Relaxed structures: ZnN6

The amount of C in ZnN6 was varied, by putting it in place of one N atom (site 6 of 8) in cells of 56 and 14 atoms. In each cell the atoms and the lattice relaxed.

ZnN6 (C2), relaxed in HISS:
{"group": "C2", "cell": {"a": 11.09, "b": 5.702, "c": 7.246, "beta": 116.05}, "sites": [["N", "2a", 0, 0.4501, 0], ["N", "2a", 0, 0.6452, 0], ["N", "2a", 0, 0.858, 0], ["N", "2b", 0, 0.1638, 0.5], ["N", "4c", 0.0782, 0.1703, 0.6689], ["N", "4c", 0.1653, 0.6591, 0.5166], ["N", "4c", 0.1942, 0.6789, 0.6838], ["N", "4c", 0.2237, 0.7043, 0.8644], ["Zn", "4c", 0.1417, 0.9951, 0.9304]]}

C substituting for N (site 6 of 8) in ZnN6 (C2), 2.08% C, spin-polarized, relaxed in PBEsol:
56
Lattice="-2.9949 5.5993 6.4778 -2.9754 -5.5798 6.4703 11.0193 -0.0191 -0.1553" pbc="T T T"
Zn 9.25 -0.015 0.331
N 7.931 -1.808 1.989
N 9.151 1.003 1.995
N 3.621 -1.791 2.064
N 2.407 0.985 2.064
N 7.76 -1.924 3.111
C 5.865 0.973 3.051
N 0.301 -1.906 3.229
N 4.021 -1.841 3.162
N 2.225 0.886 3.187
N -1.471 0.958 3.249
N 5.682 1.058 4.239
N 4.423 -1.783 4.261
N -1.071 1.005 4.348
N 0.117 -1.803 4.352
N 5.41 -4.452 5.458
N -0.103 -1.664 5.546
N 5.45 1.185 5.471
N -0.134 3.934 5.543
Zn 4.278 -2.82 5.914
Zn 4.274 2.798 5.931
Zn -1.211 -0.019 6.008
N 2.515 -3.627 6.347
N 7.974 2.391 6.284
N 7.992 3.532 6.3
N 8.009 4.754 6.318
N 2.516 -4.851 6.365
N 2.519 -0.388 6.419
N 2.52 0.753 6.409
N 2.518 1.977 6.4
N 2.496 5.189 6.392
N -2.972 -3.194 6.482
N -2.972 -2.054 6.483
N -2.971 -0.829 6.483
Zn 6.287 -0.034 6.78
Zn 0.777 -2.816 6.882
Zn 0.758 2.795 6.874
N 5.159 -1.662 7.242
N -0.347 -4.457 7.341
N -0.356 1.149 7.338
N 5.142 3.946 7.272
N 4.931 -1.792 8.436
N 0.626 -1.796 8.541
N -0.573 1.006 8.532
N 6.141 0.981 8.454
N 4.738 -1.89 9.557
N 1.024 -1.831 9.641
N 2.831 0.913 9.621
N 6.538 0.933 9.554
N -2.713 -1.88 9.695
N -0.755 0.899 9.655
N 1.416 -1.755 10.742
N 2.643 1.012 10.743
N -2.892 -1.782 10.818
N -4.086 1.011 10.809
Zn -4.219 0.002 12.48

C substituting for N (site 6 of 8) in ZnN6 (C2), 2.08% C, spin-polarized, relaxed in r2SCAN:
56
Lattice="-3.1241 5.6473 6.511 -3.1082 -5.6487 6.5196 10.9407 -0.0155 -0.4155" pbc="T T T"
Zn 9.172 -0.043 0.11
N 7.878 -1.82 1.82
N 9.044 1.033 1.753
N 3.554 -1.791 1.96
N 2.374 1.002 2.016
N 7.707 -1.922 2.937
C 5.683 0.987 2.891
N 3.925 -1.846 3.064
N 2.172 0.922 3.131
N 0.165 -1.913 3.197
N -1.527 0.98 3.271
N 5.485 1.055 4.068
N 4.297 -1.793 4.168
N -0.032 -1.829 4.313
N -1.154 1.02 4.375
N 5.204 -4.528 5.289
N 5.236 1.16 5.302
N -0.267 -1.715 5.503
N -0.304 3.939 5.492
Zn 4.102 -2.889 5.797
Zn 4.093 2.798 5.798
Zn -1.344 -0.064 6.011
N 7.761 2.431 6.069
N 7.78 3.564 6.08
N 7.799 4.785 6.094
N 2.333 -4.906 6.239
N 2.332 -3.685 6.237
N 2.317 5.258 6.232
N 2.354 -0.373 6.316
N 2.349 0.761 6.31
N 2.341 1.983 6.304
N -3.105 -3.215 6.52
N -3.105 -2.082 6.523
N -3.105 -0.859 6.527
Zn 6.074 -0.083 6.609
Zn 0.603 -2.894 6.838
Zn 0.581 2.781 6.825
N 4.978 -1.716 7.125
N 4.96 3.962 7.137
N -0.492 -4.537 7.347
N -0.497 1.129 7.338
N 4.752 -1.821 8.318
N 5.891 1.001 8.254
N 0.423 -1.805 8.471
N -0.722 1.008 8.53
N 4.565 -1.896 9.435
N 2.511 0.93 9.494
N 0.797 -1.846 9.574
N -0.911 0.918 9.645
N -2.974 -1.896 9.707
N -4.674 0.964 9.773
N 2.316 1.009 10.61
N 1.171 -1.779 10.676
N -3.172 -1.818 10.822
N -4.299 1.016 10.875
Zn -4.486 -0.053 12.522

C substituting for N (site 6 of 8) in ZnN6 (C2), 8.33% C, spin-polarized, relaxed in HSE06 (doubtful):
14
Lattice="0.0294 -5.8255 0.0044 5.5577 2.8845 -0.1578 -3.1102 0.0105 6.6345" pbc="T T T"
Zn 3.792 -2.999 0.393
N 2.621 1.184 0.82
N 2.411 1.021 2.009
N 3.739 -1.954 2.078
N 2.23 0.89 3.111
N -1.496 -4.884 3.346
C 0.285 -1.953 3.323
N -1.173 -4.832 4.456
N 0.079 -1.849 4.489
N -0.168 -1.708 5.719
Zn -1.337 -0.039 6.136
N 2.395 -0.284 6.409
N 2.412 0.84 6.426
N 2.426 2.058 6.444

C substituting for N (site 6 of 8) in ZnN6 (C2), 8.33% C, spin-polarized, relaxed in PBEsol:
14
Lattice="0.0334 -5.6247 0.007 5.4571 2.7813 -0.1111 -3.0017 0.0106 6.4929" pbc="T T T"
Zn 3.737 -2.864 0.403
N 2.571 1.144 0.861
N 3.641 -1.828 2.058
N 2.375 0.983 2.057
C 0.329 -1.862 3.151
N 2.209 0.854 3.178
N -1.451 -4.662 3.28
N 0.146 -1.769 4.338
N -1.09 -4.597 4.391
N -0.088 -1.638 5.57
Zn -1.26 -0.031 6.019
N 2.415 0.718 6.346
N 2.434 1.94 6.344
N 2.391 -0.423 6.351

C substituting for N (site 6 of 8) in ZnN6 (C2), 8.33% C, spin-polarized, relaxed in r2SCAN:
14
Lattice="0.0314 -5.6763 0.0526 5.4226 2.8093 -0.3016 -3.1797 -0.0441 6.5771" pbc="T T T"
Zn 3.676 -2.937 0.32
N 2.547 1.126 0.801
N 3.612 -1.819 1.944
N 2.344 0.991 1.996
N 2.171 0.882 3.112
C 0.224 -1.891 3.178
N -1.512 -4.709 3.37
N -0.033 -1.837 4.344
N -1.208 -4.672 4.495
N -0.331 -1.744 5.568
Zn -1.477 -0.113 6.043
N 2.17 -0.459 6.216
N 2.182 0.675 6.22
N 2.19 1.896 6.226

C substituting for N (site 6 of 8) in ZnN6 (C2), 8.33% C, spin-polarized, relaxed in HISS:
14
Lattice="0.0264 -5.7563 0.0028 5.5133 2.8528 -0.1727 -3.1036 0.0106 6.6259" pbc="T T T"
Zn 3.766 -2.959 0.375
N 2.602 1.173 0.816
N 2.394 1.013 2
N 3.727 -1.926 2.056
N 2.214 0.883 3.091
N -1.5 -4.814 3.34
C 0.262 -1.928 3.314
N -1.214 -4.767 4.451
N 0.06 -1.822 4.467
N -0.186 -1.682 5.698
Zn -1.35 -0.031 6.129
N 2.356 -0.298 6.389
N 2.376 0.815 6.407
N 2.391 2.027 6.425
